Relaxed structures from a DFT study of Ta(NH3)Br3 adsorbed on N-terminated ε-TaN(10-11)

They can include metastable forms and reference structures, such as a clean host or a free molecule. Learned potentials proposed many of the starting structures, and made any amorphous part.

A slab (Br3H3N49Ta49), relaxed in rev-vdW-DF2 with the first 56 atoms held:
104
Lattice="10.7408 0 0 0 10.4199 0 0 0 25" pbc="T T F"
N 3.712 1.023 6
N 9.083 3.628 6
N 3.712 6.233 6
N 9.083 8.838 6
Ta 5.541 0 6.553
Ta 0.17 2.605 6.553
Ta 5.541 5.21 6.553
Ta 0.17 7.815 6.553
Ta 2.224 0 6.961
N 7.594 0.559 6.961
Ta 7.594 2.605 6.961
N 2.224 3.164 6.961
Ta 2.224 5.21 6.961
N 7.594 5.769 6.961
Ta 7.594 7.815 6.961
N 2.224 8.374 6.961
Ta 9.648 0 7.369
Ta 4.277 2.605 7.369
Ta 9.648 5.21 7.369
Ta 4.277 7.815 7.369
N 0.735 1.023 7.922
N 6.106 3.628 7.922
N 0.735 6.233 7.922
N 6.106 8.838 7.922
N 5.292 1.023 8.447
N 10.662 3.628 8.447
N 5.292 6.233 8.447
N 10.662 8.838 8.447
Ta 7.12 0 9
Ta 1.75 2.605 9
Ta 7.12 5.21 9
Ta 1.75 7.815 9
Ta 3.803 0 9.408
N 9.174 0.559 9.408
Ta 9.174 2.605 9.408
N 3.803 3.164 9.408
Ta 3.803 5.21 9.408
N 9.174 5.769 9.408
Ta 9.174 7.815 9.408
N 3.803 8.374 9.408
Ta 0.486 0 9.816
Ta 5.857 2.605 9.816
Ta 0.486 5.21 9.816
Ta 5.857 7.815 9.816
N 2.315 1.023 10.369
N 7.685 3.628 10.369
N 2.315 6.233 10.369
N 7.685 8.838 10.369
N 6.872 1.023 10.894
N 1.501 3.628 10.894
N 6.872 6.233 10.894
N 1.501 8.838 10.894
Ta 8.7 0 11.447
Ta 3.33 2.605 11.447
Ta 8.7 5.21 11.447
Ta 3.33 7.815 11.447
N 0.006 0.55 11.84
N 5.387 3.181 11.807
Ta 0.014 2.597 11.863
Ta 5.392 5.216 11.858
N 0.022 5.754 11.861
Ta 0.026 7.795 11.851
N 5.389 8.37 11.851
Ta 5.395 10.41 11.856
Ta 7.431 2.598 12.288
Ta 2.082 5.217 12.281
Ta 7.444 7.809 12.272
Ta 2.056 10.406 12.259
N 3.874 1.008 12.77
N 9.26 3.629 12.812
N 3.894 6.243 12.807
N 9.278 8.832 12.783
N 3.053 8.829 13.348
N 8.427 0.977 13.382
N 3.054 3.612 13.363
N 8.434 6.199 13.364
Ta 4.912 2.602 13.817
Ta 10.364 0.001 13.902
Ta 10.386 5.224 13.923
Ta 4.983 7.85 13.923
N 1.634 0.56 14.327
Ta 1.493 2.572 14.251
Ta 6.844 5.223 14.328
N 1.653 5.81 14.317
Ta 1.497 7.819 14.274
N 7.02 8.414 14.314
Ta 6.851 10.398 14.303
N 6.97 3.157 14.359
Ta 3.719 0.075 14.59
Ta 9.117 7.826 14.58
Ta 9.128 2.59 14.666
Ta 3.771 5.216 14.665
N 5.381 6.288 15.13
N 0.025 3.57 15.162
N 0.001 8.81 15.164
N 5.371 1.069 15.308
Ta 5.912 2.874 16.209
Br 8.166 1.105 16.744
Br 7.691 4.708 16.993
Br 3.877 4.375 17.239
H 5.416 0.76 17.997
N 5.35 1.768 18.177
H 4.397 1.969 18.499
H 5.987 1.986 18.95

A slab (Br3H3N49Ta49), relaxed in rev-vdW-DF2 with the first 56 atoms held:
104
Lattice="10.7408 0 0 0 10.4199 0 0 0 25" pbc="T T F"
N 3.712 1.023 6
N 9.083 3.628 6
N 3.712 6.233 6
N 9.083 8.838 6
Ta 5.541 0 6.553
Ta 0.17 2.605 6.553
Ta 5.541 5.21 6.553
Ta 0.17 7.815 6.553
Ta 2.224 0 6.961
N 7.594 0.559 6.961
Ta 7.594 2.605 6.961
N 2.224 3.164 6.961
Ta 2.224 5.21 6.961
N 7.594 5.769 6.961
Ta 7.594 7.815 6.961
N 2.224 8.374 6.961
Ta 9.648 0 7.369
Ta 4.277 2.605 7.369
Ta 9.648 5.21 7.369
Ta 4.277 7.815 7.369
N 0.735 1.023 7.922
N 6.106 3.628 7.922
N 0.735 6.233 7.922
N 6.106 8.838 7.922
N 5.292 1.023 8.447
N 10.662 3.628 8.447
N 5.292 6.233 8.447
N 10.662 8.838 8.447
Ta 7.12 0 9
Ta 1.75 2.605 9
Ta 7.12 5.21 9
Ta 1.75 7.815 9
Ta 3.803 0 9.408
N 9.174 0.559 9.408
Ta 9.174 2.605 9.408
N 3.803 3.164 9.408
Ta 3.803 5.21 9.408
N 9.174 5.769 9.408
Ta 9.174 7.815 9.408
N 3.803 8.374 9.408
Ta 0.486 0 9.816
Ta 5.857 2.605 9.816
Ta 0.486 5.21 9.816
Ta 5.857 7.815 9.816
N 2.315 1.023 10.369
N 7.685 3.628 10.369
N 2.315 6.233 10.369
N 7.685 8.838 10.369
N 6.872 1.023 10.894
N 1.501 3.628 10.894
N 6.872 6.233 10.894
N 1.501 8.838 10.894
Ta 8.7 0 11.447
Ta 3.33 2.605 11.447
Ta 8.7 5.21 11.447
Ta 3.33 7.815 11.447
N 0.006 0.55 11.84
N 5.387 3.181 11.806
Ta 0.014 2.597 11.863
Ta 5.392 5.216 11.858
N 0.022 5.754 11.861
Ta 0.026 7.795 11.85
N 5.389 8.37 11.851
Ta 5.395 10.409 11.856
Ta 7.431 2.598 12.288
Ta 2.082 5.217 12.281
Ta 7.444 7.809 12.272
Ta 2.056 10.406 12.259
N 3.874 1.008 12.77
N 9.26 3.629 12.813
N 3.894 6.243 12.807
N 9.278 8.832 12.783
N 3.053 8.829 13.348
N 8.427 0.977 13.382
N 3.054 3.612 13.363
N 8.434 6.199 13.364
Ta 4.911 2.602 13.817
Ta 10.364 0.001 13.902
Ta 10.386 5.223 13.923
Ta 4.983 7.85 13.923
N 1.634 0.56 14.327
Ta 1.493 2.572 14.251
Ta 6.844 5.223 14.328
N 1.653 5.811 14.317
Ta 1.497 7.819 14.274
N 7.02 8.414 14.313
Ta 6.851 10.398 14.303
N 6.97 3.157 14.36
Ta 3.719 0.075 14.59
Ta 9.117 7.826 14.58
Ta 9.129 2.59 14.666
Ta 3.771 5.216 14.665
N 5.381 6.288 15.13
N 0.025 3.57 15.162
N 0.001 8.81 15.164
N 5.372 1.068 15.308
Ta 5.91 2.874 16.209
Br 8.165 1.107 16.745
Br 7.687 4.709 16.995
Br 3.875 4.375 17.239
H 5.463 0.76 18.012
N 5.338 1.767 18.172
H 4.363 1.923 18.451
H 5.929 2.03 18.967

A slab (Br3H3N49Ta49), relaxed in rev-vdW-DF2 with the first 56 atoms held:
104
Lattice="10.7408 0 0 0 10.4199 0 0 0 25" pbc="T T F"
N 3.712 1.023 6
N 9.083 3.628 6
N 3.712 6.233 6
N 9.083 8.838 6
Ta 5.541 0 6.553
Ta 0.17 2.605 6.553
Ta 5.541 5.21 6.553
Ta 0.17 7.815 6.553
Ta 2.224 0 6.961
N 7.594 0.559 6.961
Ta 7.594 2.605 6.961
N 2.224 3.164 6.961
Ta 2.224 5.21 6.961
N 7.594 5.769 6.961
Ta 7.594 7.815 6.961
N 2.224 8.374 6.961
Ta 9.648 0 7.369
Ta 4.277 2.605 7.369
Ta 9.648 5.21 7.369
Ta 4.277 7.815 7.369
N 0.735 1.023 7.922
N 6.106 3.628 7.922
N 0.735 6.233 7.922
N 6.106 8.838 7.922
N 5.292 1.023 8.447
N 10.662 3.628 8.447
N 5.292 6.233 8.447
N 10.662 8.838 8.447
Ta 7.12 0 9
Ta 1.75 2.605 9
Ta 7.12 5.21 9
Ta 1.75 7.815 9
Ta 3.803 0 9.408
N 9.174 0.559 9.408
Ta 9.174 2.605 9.408
N 3.803 3.164 9.408
Ta 3.803 5.21 9.408
N 9.174 5.769 9.408
Ta 9.174 7.815 9.408
N 3.803 8.374 9.408
Ta 0.486 0 9.816
Ta 5.857 2.605 9.816
Ta 0.486 5.21 9.816
Ta 5.857 7.815 9.816
N 2.315 1.023 10.369
N 7.685 3.628 10.369
N 2.315 6.233 10.369
N 7.685 8.838 10.369
N 6.872 1.023 10.894
N 1.501 3.628 10.894
N 6.872 6.233 10.894
N 1.501 8.838 10.894
Ta 8.7 0 11.447
Ta 3.33 2.605 11.447
Ta 8.7 5.21 11.447
Ta 3.33 7.815 11.447
N 5.377 3.154 11.847
N 0.02 5.779 11.835
Ta 5.391 10.401 11.841
N 0.015 0.554 11.856
Ta 0.023 2.595 11.857
Ta 5.387 5.199 11.86
Ta 0.012 7.811 11.856
N 5.39 8.361 11.858
Ta 7.428 2.598 12.263
Ta 2.075 5.203 12.291
Ta 7.453 7.826 12.269
Ta 2.074 10.417 12.258
N 3.909 1.012 12.786
N 9.259 3.621 12.787
N 3.894 6.222 12.817
N 9.264 8.846 12.815
N 8.42 1.011 13.339
N 3.047 8.813 13.319
N 3.062 3.594 13.356
N 8.416 6.222 13.376
Ta 10.348 0.009 13.929
Ta 4.977 2.592 13.921
Ta 10.296 5.234 13.876
Ta 4.997 7.803 13.933
Ta 1.492 7.837 14.241
N 6.974 8.441 14.249
Ta 6.859 0.011 14.255
N 1.645 0.565 14.317
Ta 1.54 2.574 14.273
N 6.994 3.149 14.34
Ta 6.859 5.169 14.261
N 1.608 5.8 14.381
Ta 3.723 0.02 14.593
Ta 9.074 2.644 14.582
Ta 3.708 5.159 14.714
Ta 9.064 7.818 14.717
N 5.414 6.18 15.107
N 0.03 8.805 15.145
N 5.362 0.963 15.163
N 0.014 3.609 15.236
Ta 0.984 4.955 16.291
Br 8.147 7.371 17.034
H 0.725 7.792 16.981
Br 3.443 5.263 17.333
N 0.739 6.906 17.512
H 10.554 6.853 17.959
H 1.451 6.986 18.247
Br 0.195 3.82 18.397

A slab (Br3H3N49Ta49), relaxed in rev-vdW-DF2 with the first 56 atoms held:
104
Lattice="10.7408 0 0 0 10.4199 0 0 0 25" pbc="T T F"
N 3.712 1.023 6
N 9.083 3.628 6
N 3.712 6.233 6
N 9.083 8.838 6
Ta 5.541 0 6.553
Ta 0.17 2.605 6.553
Ta 5.541 5.21 6.553
Ta 0.17 7.815 6.553
Ta 2.224 0 6.961
N 7.594 0.559 6.961
Ta 7.594 2.605 6.961
N 2.224 3.164 6.961
Ta 2.224 5.21 6.961
N 7.594 5.769 6.961
Ta 7.594 7.815 6.961
N 2.224 8.374 6.961
Ta 9.648 0 7.369
Ta 4.277 2.605 7.369
Ta 9.648 5.21 7.369
Ta 4.277 7.815 7.369
N 0.735 1.023 7.922
N 6.106 3.628 7.922
N 0.735 6.233 7.922
N 6.106 8.838 7.922
N 5.292 1.023 8.447
N 10.662 3.628 8.447
N 5.292 6.233 8.447
N 10.662 8.838 8.447
Ta 7.12 0 9
Ta 1.75 2.605 9
Ta 7.12 5.21 9
Ta 1.75 7.815 9
Ta 3.803 0 9.408
N 9.174 0.559 9.408
Ta 9.174 2.605 9.408
N 3.803 3.164 9.408
Ta 3.803 5.21 9.408
N 9.174 5.769 9.408
Ta 9.174 7.815 9.408
N 3.803 8.374 9.408
Ta 0.486 0 9.816
Ta 5.857 2.605 9.816
Ta 0.486 5.21 9.816
Ta 5.857 7.815 9.816
N 2.315 1.023 10.369
N 7.685 3.628 10.369
N 2.315 6.233 10.369
N 7.685 8.838 10.369
N 6.872 1.023 10.894
N 1.501 3.628 10.894
N 6.872 6.233 10.894
N 1.501 8.838 10.894
Ta 8.7 0 11.447
Ta 3.33 2.605 11.447
Ta 8.7 5.21 11.447
Ta 3.33 7.815 11.447
N 5.381 3.164 11.841
Ta 5.377 5.21 11.847
N 0.025 5.784 11.814
Ta 5.391 10.404 11.849
N 0.009 0.555 11.869
Ta 0.021 2.598 11.876
Ta 0.01 7.816 11.85
N 5.387 8.366 11.857
Ta 2.06 0.004 12.272
Ta 7.441 2.598 12.254
Ta 2.079 5.199 12.269
Ta 7.449 7.823 12.269
N 3.896 1.014 12.782
N 9.268 3.631 12.808
N 3.907 6.243 12.795
N 9.263 8.835 12.817
N 8.427 6.228 13.297
N 3.042 8.82 13.327
N 8.411 0.986 13.367
N 3.037 3.56 13.385
Ta 4.976 2.601 13.881
Ta 10.348 5.226 13.864
Ta 4.989 7.806 13.942
Ta 10.355 10.406 13.947
N 6.961 3.185 14.239
Ta 1.492 7.808 14.239
N 1.631 0.616 14.333
Ta 6.966 5.185 14.336
N 1.618 5.807 14.274
N 6.988 8.404 14.302
Ta 6.853 10.409 14.267
Ta 1.431 2.627 14.371
Ta 3.726 0.015 14.582
Ta 3.767 5.209 14.64
Ta 9.015 2.643 14.652
Ta 9.033 7.747 14.691
N 5.354 0.993 15.149
N 0.012 8.747 15.146
N 5.408 6.157 15.159
N 10.647 3.699 15.344
Ta 9.327 5.039 16.388
Br 2.964 3.626 16.648
H 1.308 5.497 16.77
H 0.522 6.943 17.089
Br 8.14 2.908 17.227
N 0.482 5.92 17.218
Br 8.506 7.388 17.34
H 0.563 5.744 18.228

A slab (Br3H3N49Ta49), relaxed in rev-vdW-DF2 with the first 56 atoms held:
104
Lattice="10.7408 0 0 0 10.4199 0 0 0 25" pbc="T T F"
N 3.712 1.023 6
N 9.083 3.628 6
N 3.712 6.233 6
N 9.083 8.838 6
Ta 5.541 0 6.553
Ta 0.17 2.605 6.553
Ta 5.541 5.21 6.553
Ta 0.17 7.815 6.553
Ta 2.224 0 6.961
N 7.594 0.559 6.961
Ta 7.594 2.605 6.961
N 2.224 3.164 6.961
Ta 2.224 5.21 6.961
N 7.594 5.769 6.961
Ta 7.594 7.815 6.961
N 2.224 8.374 6.961
Ta 9.648 0 7.369
Ta 4.277 2.605 7.369
Ta 9.648 5.21 7.369
Ta 4.277 7.815 7.369
N 0.735 1.023 7.922
N 6.106 3.628 7.922
N 0.735 6.233 7.922
N 6.106 8.838 7.922
N 5.292 1.023 8.447
N 10.662 3.628 8.447
N 5.292 6.233 8.447
N 10.662 8.838 8.447
Ta 7.12 0 9
Ta 1.75 2.605 9
Ta 7.12 5.21 9
Ta 1.75 7.815 9
Ta 3.803 0 9.408
N 9.174 0.559 9.408
Ta 9.174 2.605 9.408
N 3.803 3.164 9.408
Ta 3.803 5.21 9.408
N 9.174 5.769 9.408
Ta 9.174 7.815 9.408
N 3.803 8.374 9.408
Ta 0.486 0 9.816
Ta 5.857 2.605 9.816
Ta 0.486 5.21 9.816
Ta 5.857 7.815 9.816
N 2.315 1.023 10.369
N 7.685 3.628 10.369
N 2.315 6.233 10.369
N 7.685 8.838 10.369
N 6.872 1.023 10.894
N 1.501 3.628 10.894
N 6.872 6.233 10.894
N 1.501 8.838 10.894
Ta 8.7 0 11.447
Ta 3.33 2.605 11.447
Ta 8.7 5.21 11.447
Ta 3.33 7.815 11.447
N 5.376 3.157 11.847
N 0.017 5.783 11.805
Ta 5.394 10.4 11.849
N 0.014 0.549 11.85
Ta 0.029 2.584 11.854
Ta 5.384 5.203 11.869
Ta 0.014 7.815 11.854
N 5.393 8.36 11.867
Ta 7.428 2.591 12.264
Ta 2.054 5.206 12.299
Ta 7.452 7.824 12.28
Ta 2.072 10.415 12.261
N 3.905 1.016 12.784
N 9.251 3.603 12.777
N 3.886 6.238 12.821
N 9.265 8.852 12.802
N 3.057 8.818 13.323
N 8.42 1.013 13.354
N 3.056 3.591 13.375
N 8.42 6.217 13.367
Ta 10.281 5.201 13.817
Ta 10.347 0.02 13.925
Ta 4.984 2.601 13.916
Ta 4.999 7.821 13.944
Ta 6.866 0.003 14.269
N 1.638 0.57 14.312
Ta 1.51 2.566 14.281
N 7 3.158 14.327
Ta 6.872 5.166 14.265
Ta 1.494 7.829 14.253
N 7.006 8.419 14.309
N 1.568 5.804 14.432
Ta 3.731 0.012 14.587
Ta 9.086 2.675 14.605
Ta 3.77 5.196 14.669
Ta 9.131 7.811 14.666
N 0.058 8.844 15.13
N 5.366 0.978 15.162
N 0.042 3.627 15.235
N 5.404 6.163 15.164
Ta 0.268 5.366 16.323
Br 2.743 4.037 16.837
Br 8.875 6.94 17.12
H 2.375 7.185 17.176
H 0.908 7.89 17.442
N 1.415 6.994 17.497
Br 10.206 4.037 18.352
H 1.469 6.718 18.486
